Relaxed point defects in AlGa4As5 (Cmc21)

Each is one defect in a periodic cell, named by the atoms that it adds and removes. Nearby atoms may have rearranged, and its site needn't be the most stable one. Unless it was free, the lattice is the bulk crystal's, which may come from another functional.

One As vacancy (Al6As29Ga24, charge -3), loosely relaxed in r2SCAN+rVV10:
59
Lattice="0 6.8948 -6.5691 -9.9533 3.4474 0 0 6.8948 13.1382" pbc="T T T"
As -2.022 5.833 -4.108
As -7.905 9.436 -4.084
As -4.056 9.429 -4.073
Al -9.903 8.198 -3.313
Ga -2.063 8.18 -3.307
Ga -5.977 8.121 -3.246
As -9.926 8.054 -0.867
As -7.914 11.482 -0.908
As -7.919 4.617 -0.827
As -4.038 4.625 -0.808
As -5.97 7.89 -0.759
As -1.997 8.059 -0.846
Al -9.905 12.61 -0.051
Ga -3.988 2.338 0.031
Al -9.946 5.745 -0.045
Ga -1.991 5.74 -0.038
Ga -7.903 9.196 0.003
Ga -4.028 9.178 0.019
Ga -5.983 5.604 0.587
As -0.043 2.345 2.403
As -1.951 5.786 2.421
As -9.889 12.632 2.43
As -7.787 9.038 2.468
As -4.123 9.022 2.484
As -5.962 12.621 2.52
Ga -7.675 5.115 3.08
Ga -4.261 5.088 3.082
Al -9.913 8.088 3.202
Ga -1.989 8.08 3.201
Ga -5.967 7.146 3.309
Ga -7.925 11.361 3.274
Ga -3.997 11.361 3.273
Al -9.927 14.93 3.279
As -4.024 4.573 5.676
As 0.001 4.581 5.695
As -5.971 7.975 5.74
As -1.991 8.014 5.709
As -3.983 11.45 5.746
As -7.965 11.455 5.747
As -9.95 14.921 5.747
As -5.977 14.942 5.759
Ga -2.036 5.691 6.528
Ga -5.968 5.711 6.644
Ga -7.945 9.141 6.563
Ga -4.002 9.136 6.565
Al -0.012 9.167 6.564
Ga -5.973 12.631 6.561
Ga -2.005 12.635 6.572
Ga -7.968 16.126 6.597
As -2.003 5.708 9.013
As -7.955 9.224 9.027
As -3.983 9.215 9.029
As -0.002 9.274 9.022
As -5.969 12.699 9.016
Ga -1.986 8.043 9.85
Ga -5.962 8.044 9.874
Ga -7.955 11.531 9.87
Ga -3.981 11.517 9.888
As -2.009 8.037 12.307

One As vacancy (Al6As29Ga24, charge +1), relaxed in r2SCAN+rVV10:
59
Lattice="0 6.8948 -6.5691 -9.9533 3.4474 0 0 6.8948 13.1382" pbc="T T T"
As -1.981 5.785 -4.107
As -7.882 9.227 -4.086
As -3.959 9.231 -4.087
Ga -5.917 7.99 -3.308
Al -9.926 8.101 -3.271
Ga -1.888 8.086 -3.277
As -7.911 11.506 -0.866
As -8.006 4.543 -0.818
As -3.911 4.528 -0.834
As -0.006 4.612 -0.818
As -5.962 8.043 -0.802
As -1.975 8.056 -0.826
Ga -5.952 5.687 -0.367
Ga -3.984 2.234 0.037
Al -9.947 5.774 0.041
Ga -1.994 5.78 0.033
Ga -7.964 9.217 -0.032
Ga -3.971 9.221 -0.034
Al -9.926 12.647 -0.03
As -8.067 9.204 2.428
As -3.969 9.199 2.434
As -0.008 9.166 2.434
As -9.736 5.726 2.482
As -2.225 5.7 2.469
As -5.973 12.651 2.499
Ga -7.485 4.664 3.24
Ga -4.503 4.677 3.205
Al -0.134 4.568 3.276
Ga -1.994 7.985 3.28
Ga -7.964 11.505 3.309
Ga -3.976 11.506 3.313
Al -0.003 11.463 3.291
Ga -6.017 8.369 3.407
As -4.021 4.609 5.683
As -0.027 4.6 5.729
As -1.992 8.038 5.737
As -5.967 14.915 5.741
As -5.986 8.027 5.791
As -7.969 11.483 5.757
As -3.973 11.482 5.759
As 0 11.476 5.752
Ga -5.961 5.705 6.637
Ga -2.025 5.747 6.553
Ga -7.997 9.196 6.577
Ga -3.969 9.189 6.57
Al -0.006 9.186 6.584
Ga -5.969 12.623 6.564
Ga -1.984 12.638 6.579
Ga -7.944 16.036 6.604
As -1.994 5.737 9.023
As -7.973 9.174 9.032
As -3.962 9.179 9.025
As -5.961 12.603 9.022
As -9.945 12.673 9.042
Ga -7.963 11.474 9.834
Ga -3.955 11.476 9.828
Ga -1.969 8.037 9.869
Ga -5.958 8.056 9.861
As -1.969 8.037 12.33

One As vacancy (Al6As29Ga24, charge -1), relaxed in r2SCAN+rVV10:
59
Lattice="0 6.8948 -6.5691 -9.9533 3.4474 0 0 6.8948 13.1382" pbc="T T T"
As -2.09 5.836 -4.071
As -7.953 9.215 -4.144
As -4.087 9.467 -4.004
Al -0.045 4.713 -3.285
Ga -2.06 8.177 -3.284
Ga -5.968 8.051 -3.223
As -7.847 11.513 -1.075
As -8.07 4.538 -0.887
As -0.018 4.635 -0.839
As -1.978 8.059 -0.837
As -4.13 4.643 -0.677
As -5.995 7.885 -0.718
Al -0.062 2.313 -0.053
Al -9.853 12.609 -0.113
Ga -2.042 5.758 0.003
Ga -7.913 9.243 -0.041
Ga -4.006 9.157 -0.005
Ga -4.052 2.332 0.095
Ga -6.271 5.594 0.451
As -9.942 5.761 2.395
As -7.747 9.015 2.446
As -3.917 9.171 2.45
As -9.789 12.593 2.377
As -1.965 5.785 2.456
As -5.944 12.632 2.503
Ga -7.677 4.757 2.784
Al -9.892 8.054 3.219
Ga -1.874 8.084 3.214
Ga -4.224 5.122 3.342
Ga -5.612 7.538 3.304
Ga -7.855 11.346 3.299
Ga -3.947 11.472 3.285
Al -9.901 14.899 3.256
As -9.942 8.035 5.694
As -5.946 8.003 5.748
As -1.99 8.025 5.707
As -3.991 11.47 5.744
As -0.061 11.451 5.722
As -5.993 14.931 5.749
As -3.997 4.59 5.773
As -7.97 11.467 5.754
Ga -7.949 9.162 6.549
Ga -8.019 16.036 6.538
Ga -5.976 5.731 6.632
Ga -1.99 5.728 6.553
Ga -3.977 9.173 6.579
Al -0.028 9.169 6.574
Ga -5.978 12.63 6.559
Ga -2.036 12.645 6.598
As -1.952 5.735 9.022
As -7.942 9.211 9.008
As -3.974 9.218 9.05
As -0.036 9.266 9.031
As -5.982 12.671 9.018
Ga -7.984 11.525 9.815
Ga -1.992 8.044 9.883
Ga -5.953 8.05 9.866
Ga -4.05 11.512 9.966
As -2.075 8.054 12.341

One Ga vacancy (Al6As30Ga23, charge -3), loosely relaxed in r2SCAN+rVV10:
59
Lattice="0 6.8948 -6.5691 -9.9533 3.4474 0 0 6.8948 13.1382" pbc="T T T"
As -1.998 5.749 -4.101
As -7.948 9.21 -4.118
As -3.975 9.215 -4.122
Al -9.932 8.064 -3.278
Ga -1.978 8.065 -3.287
Ga -5.953 8.076 -3.199
As -5.985 7.766 -0.768
As -9.946 8.033 -0.824
As -2.007 8.026 -0.821
As -7.959 11.482 -0.831
As -7.733 4.725 -0.743
As -4.212 4.73 -0.734
Al -9.858 5.69 -0.055
Ga -2.072 5.667 -0.063
Ga -7.86 9.145 -0.068
Ga -4.097 9.123 -0.064
Ga -3.969 2.417 -0.04
Al -0.009 9.172 -0.021
As -5.961 5.745 2.204
As -9.924 5.738 2.436
As -2.006 5.733 2.439
As -7.935 9.179 2.434
As -4.005 9.181 2.437
As -9.945 12.643 2.447
As -5.966 12.648 2.468
Al -9.948 8.042 3.24
Ga -2.003 8.027 3.247
Ga -7.85 4.641 3.262
Ga -4.068 4.64 3.265
Ga -5.965 7.919 3.27
Ga -7.948 11.458 3.277
Ga -3.979 11.461 3.284
Al -9.941 14.938 3.288
As -3.993 4.57 5.741
As -0.004 4.587 5.719
As -5.975 8.034 5.747
As -1.995 8.039 5.728
As -7.964 11.485 5.741
As -3.991 11.484 5.746
As -9.947 14.943 5.744
As -5.972 14.957 5.761
Ga -7.966 16.213 6.539
Ga -5.973 5.736 6.573
Ga -2.012 5.733 6.557
Ga -7.965 9.187 6.583
Ga -3.991 9.185 6.587
Al -0.003 9.197 6.574
Ga -2 12.649 6.578
Ga -5.976 12.662 6.593
As -1.992 5.748 9.025
As -7.958 9.215 9.041
As -3.98 9.219 9.044
As -9.941 12.646 9.026
As -5.968 12.661 9.029
Ga -5.96 8.048 9.88
Ga -1.986 8.051 9.867
Ga -7.944 11.505 9.97
Ga -3.981 11.507 9.974
As -1.987 8.053 12.322

One Al vacancy (Al5As30Ga24, charge -3), relaxed in r2SCAN+rVV10:
59
Lattice="0 6.8948 -6.5691 -9.9533 3.4474 0 0 6.8948 13.1382" pbc="T T T"
As -1.979 5.771 -4.114
As -7.96 9.213 -4.115
As -3.96 9.184 -4.134
Ga -5.958 8.066 -3.287
Ga -1.891 8.1 -3.303
Al -9.944 8.063 -3.214
As -0.021 4.339 -0.781
As -3.985 4.587 -0.816
As -6 8.023 -0.822
As -1.996 8.031 -0.827
As -7.977 11.471 -0.823
As -8.203 4.73 -0.738
Ga -3.889 2.238 -0.065
Ga -6.062 5.666 -0.067
Ga -1.907 5.692 -0.069
Ga -8.083 9.129 -0.068
Ga -4.002 9.166 -0.021
Al -0.01 9.184 0
As -9.943 5.736 2.219
As -5.989 5.735 2.434
As -1.973 5.731 2.433
As -7.988 9.177 2.434
As -3.98 9.197 2.452
As -9.951 12.649 2.462
As -5.969 12.644 2.455
Ga -3.985 4.589 3.239
Ga -5.981 8.028 3.248
Al 0 4.477 3.255
Ga -8.043 4.642 3.27
Ga -1.987 8.011 3.275
Ga -7.956 11.459 3.277
Ga -3.967 11.492 3.294
Al -9.947 14.945 3.305
As -3.989 4.585 5.724
As -0.007 4.586 5.733
As -5.977 8.039 5.727
As -1.993 8.043 5.739
As -7.973 11.485 5.74
As -3.965 11.509 5.755
As 0.001 11.509 5.752
As -5.976 14.951 5.751
Ga -1.988 12.776 6.542
Ga -7.951 16.214 6.539
Ga -5.988 5.732 6.556
Ga -2.002 5.742 6.575
Ga -7.97 9.189 6.582
Ga -3.988 9.203 6.578
Al -0.005 9.217 6.584
Ga -5.978 12.65 6.571
As -1.987 5.773 9.035
As -7.963 9.216 9.038
As -3.968 9.202 9.034
As -5.976 12.647 9.031
As -9.947 12.652 9.02
Ga -5.963 8.054 9.864
Ga -3.961 11.515 9.864
Ga -1.978 8.06 9.972
Ga -7.951 11.506 9.973
As -1.749 8.189 12.4

One interstitial Ga atom (Al6As30Ga25, charge +1), relaxed in r2SCAN+rVV10:
61
Lattice="0 6.8948 -6.5691 -9.9533 3.4474 0 0 6.8948 13.1382" pbc="T T T"
As -1.991 5.726 -4.119
As -7.969 9.171 -4.133
As -3.984 9.175 -4.103
Al -9.948 8.032 -3.282
Ga -5.98 8.021 -3.322
Ga -1.987 8.014 -3.305
As -6.075 7.956 -0.871
As -7.987 4.564 -0.826
As -3.998 4.562 -0.835
As -0.024 4.575 -0.828
As -2.006 8.002 -0.839
As -7.915 11.432 -0.85
Ga -4.118 9.092 -0.087
Ga -4.004 2.279 0.013
Al -0.007 2.286 0.017
Ga -5.99 5.681 -0.012
Ga -2.019 5.709 -0.002
Ga -7.997 9.159 0.017
Al -9.886 12.582 -0.046
Ga -2.025 10.331 1.156
As -5.97 5.7 2.437
As -4.027 9.156 2.448
As -9.942 5.727 2.47
As -1.989 5.712 2.451
As -7.947 9.16 2.47
As -9.866 12.591 2.46
As -5.966 12.641 2.457
Ga -7.947 4.554 3.265
Ga -3.978 4.57 3.27
Al -9.947 8.02 3.289
Ga -6.008 7.963 3.31
Ga -1.971 7.995 3.266
Ga -7.88 11.428 3.339
Ga -3.996 11.496 3.31
Al -9.903 14.931 3.294
As -3.984 4.581 5.736
As -9.935 8.045 5.745
As -5.977 8.012 5.747
As -2.001 8.12 5.706
As -0.008 11.475 5.737
As -5.983 14.919 5.747
As -7.955 11.468 5.775
As -3.989 11.482 5.756
Ga -1.985 5.863 6.51
Ga -5.968 5.724 6.578
Ga -7.946 9.185 6.597
Ga -4.011 9.195 6.577
Al -9.94 12.643 6.576
Ga -5.973 12.634 6.578
Ga -1.996 12.627 6.567
Ga -7.974 16.069 6.558
As -1.973 5.793 9.042
As -7.93 9.19 9.04
As -3.98 9.196 9.026
As -9.937 12.635 9.026
As -5.971 12.626 9.023
Ga -3.981 11.486 9.85
Ga -5.946 8.034 9.87
Ga -1.982 8.105 9.899
Ga -7.948 11.479 9.863
As -2.003 8.033 12.341

One interstitial Al atom (Al7As30Ga24, charge +3), loosely relaxed in r2SCAN+rVV10:
61
Lattice="0 6.8948 -6.5691 -9.9533 3.4474 0 0 6.8948 13.1382" pbc="T T T"
As -1.99 5.755 -4.094
As -7.958 9.185 -4.121
As -3.975 9.185 -4.121
Ga -5.962 8.032 -3.334
Al -9.948 8.054 -3.281
Ga -1.98 8.055 -3.305
As -6.047 7.961 -0.87
As -7.863 11.431 -0.874
As -7.977 4.591 -0.82
As -3.975 4.587 -0.839
As -0.022 4.6 -0.831
As -1.984 8.06 -0.808
Ga -4.113 9.115 -0.089
Al -9.822 12.557 -0.085
Ga -3.991 2.293 -0.014
Al -0.009 2.302 -0.006
Ga -5.968 5.683 -0.009
Ga -2.007 5.732 0.01
Ga -7.987 9.161 -0.005
Al -2.008 10.35 1.18
As -5.95 5.733 2.445
As -7.977 9.189 2.445
As -0.04 9.225 2.435
As -5.99 12.692 2.45
As -9.94 5.738 2.451
As -1.988 5.726 2.458
As -3.967 9.227 2.456
Ga -7.946 4.574 3.238
Ga -3.964 4.566 3.257
Al -0.008 4.563 3.285
Ga -6.037 7.987 3.288
Ga -1.999 7.972 3.318
Ga -7.867 11.439 3.309
Al -9.898 14.986 3.338
Ga -4.053 11.535 3.363
As -3.967 4.58 5.744
As -5.975 8.039 5.727
As -2.008 8.144 5.743
As -7.985 11.488 5.737
As -0.01 4.575 5.769
As -3.994 11.513 5.785
As -0.015 11.507 5.762
As -5.99 14.945 5.752
Ga -1.998 5.88 6.487
Ga -5.952 5.757 6.579
Ga -7.956 9.201 6.591
Ga -4.033 9.226 6.588
Al -9.935 12.674 6.585
Ga -5.993 12.659 6.572
Ga -1.997 12.658 6.597
Ga -7.967 16.102 6.573
As -2.009 5.722 9.016
As -7.944 9.224 9.029
As -3.996 9.203 9.025
As -9.927 12.645 9.024
As -5.971 12.634 9.019
Ga -3.976 11.504 9.849
Ga -5.972 8.075 9.888
Ga -1.981 8.152 9.876
Ga -7.94 11.504 9.879
As -2 8.034 12.309

One interstitial Al atom (Al7As30Ga24, charge +1), relaxed in r2SCAN+rVV10:
61
Lattice="0 6.8948 -6.5691 -9.9533 3.4474 0 0 6.8948 13.1382" pbc="T T T"
As -1.992 5.744 -4.116
As -7.971 9.193 -4.134
As -3.985 9.194 -4.1
Ga -5.985 8.045 -3.318
Ga -1.988 8.032 -3.304
Al -9.948 8.05 -3.281
As -6.082 7.972 -0.869
As -7.991 4.584 -0.826
As -4.002 4.577 -0.833
As -0.025 4.595 -0.827
As -2.004 8.026 -0.834
As -7.912 11.454 -0.849
Ga -4.114 9.104 -0.094
Al -9.893 12.604 -0.058
Ga -4.005 2.294 0.015
Al -0.01 2.306 0.019
Ga -5.994 5.696 -0.009
Ga -2.022 5.727 -0.005
Ga -7.999 9.181 0.016
Al -2.021 10.359 1.191
As -5.967 5.719 2.438
As -1.989 5.729 2.448
As -4.007 9.188 2.433
As -9.882 12.619 2.442
As -9.944 5.749 2.474
As -7.946 9.179 2.469
As -5.975 12.664 2.455
Ga -7.946 4.578 3.265
Ga -3.976 4.589 3.274
Al -9.946 8.042 3.292
Ga -6 7.987 3.302
Ga -1.971 8.011 3.265
Ga -7.891 11.448 3.338
Ga -4.009 11.523 3.314
Al -9.896 14.953 3.29
As -3.972 4.591 5.746
As -5.972 8.028 5.743
As -1.999 8.147 5.704
As -0.009 11.495 5.733
As -5.985 14.938 5.748
As -9.94 8.063 5.751
As -7.956 11.483 5.776
As -3.992 11.507 5.757
Ga -1.983 5.886 6.495
Ga -5.96 5.742 6.577
Ga -7.944 9.2 6.596
Ga -4.012 9.22 6.572
Ga -1.997 12.646 6.57
Al -9.937 12.664 6.575
Ga -5.979 12.655 6.582
Ga -7.975 16.089 6.557
As -1.974 5.791 9.027
As -7.927 9.215 9.04
As -3.982 9.215 9.021
As -5.969 12.65 9.026
As -9.94 12.654 9.024
Ga -5.946 8.054 9.871
Ga -1.986 8.119 9.895
Ga -7.949 11.506 9.863
Ga -3.982 11.503 9.851
As -2.003 8.051 12.341
